Relaxed crystal structures

RaAg2GeS4 (I-42m), relaxed in r2SCAN+rVV10:
{"group": "I-42m", "cell": {"a": 6.822, "c": 8.257}, "sites": [["Ag", "4d", 0, 0.5, 0.25], ["Ra", "2a", 0, 0, 0], ["Ge", "2b", 0, 0, 0.5], ["S", "8i", 0.1885, 0.1885, 0.3462]]}

Mg2GeS4 (Pnma), relaxed in r2SCAN+rVV10:
{"group": "Pnma", "cell": {"a": 12.747, "b": 7.413, "c": 6.005}, "sites": [["Mg", "4a", 0, 0, 0], ["Mg", "4c", 0.2308, 0.25, 0.4954], ["Ge", "4c", 0.4108, 0.25, 0.9133], ["S", "4c", 0.0695, 0.25, 0.7447], ["S", "4c", 0.4076, 0.25, 0.2773], ["S", "8d", 0.1674, 0.5165, 0.2484]]}

Sr2ZnGe2OS6 (P-421m), relaxed in r2SCAN+rVV10:
{"group": "P-42_1m", "cell": {"a": 9.402, "c": 6.166}, "sites": [["Sr", "4e", 0.1576, 0.6576, 0.4999], ["Zn", "2a", 0, 0, 0], ["Ge", "4e", 0.3728, 0.8728, 0.0788], ["O", "2c", 0, 0.5, 0.8004], ["S", "4e", 0.3653, 0.8653, 0.7305], ["S", "8f", 0.0628, 0.1746, 0.7539]]}

Ag2HgGeTeS3 (Cm), relaxed in r2SCAN+rVV10:
{"group": "Cm", "cell": {"a": 8.306, "b": 7.96, "c": 7.139, "beta": 124.15}, "sites": [["Ag", "4b", 0, 0.1993, 0], ["Hg", "2a", 0.4405, 0, 0.4757], ["Ge", "2a", 0.94, 0, 0.4615], ["Te", "2a", 0.3137, 0, 0.756], ["S", "2a", 0.8202, 0, 0.672], ["S", "4b", 0.3531, 0.2756, 0.2328]]}

Ag2HgGeTeS3 (P1), relaxed in r2SCAN+rVV10:
{"group": "P1", "cell": {"a": 5.802, "b": 6.046, "c": 7.046, "alpha": 116.9, "beta": 114.88, "gamma": 89.78}, "sites": [["Ag", "1a", 0.956, 0.956, 0.969], ["Ag", "1a", 0.116, 0.8171, 0.5615], ["Hg", "1a", 0.6339, 0.1939, 0.4749], ["Ge", "1a", 0.4447, 0.4936, 0.9863], ["Te", "1a", 0.3019, 0.4287, 0.2623], ["S", "1a", 0.7757, 0.8367, 0.2043], ["S", "1a", 0.083, 0.5543, 0.7409], ["S", "1a", 0.5454, 0.1366, 0.7757]]}

Ag2CdGeS4 (I-4), relaxed in r2SCAN+rVV10:
{"group": "I-4", "cell": {"a": 5.77, "c": 10.913}, "sites": [["Ag", "2a", 0, 0, 0], ["Ag", "2c", 0, 0.5, 0.25], ["Cd", "2d", 0, 0.5, 0.75], ["Ge", "2b", 0, 0, 0.5], ["S", "8g", 0.274, 0.2751, 0.1154]]}

RaAg2GeS4 (I222), relaxed in r2SCAN+rVV10:
{"group": "I222", "cell": {"a": 7.065, "b": 6.71, "c": 8.179}, "sites": [["Ag", "4j", 0, 0.5, 0.3066], ["Ra", "2a", 0, 0, 0], ["Ge", "2c", 0, 0, 0.5], ["S", "8k", 0.1844, 0.1896, 0.3443]]}
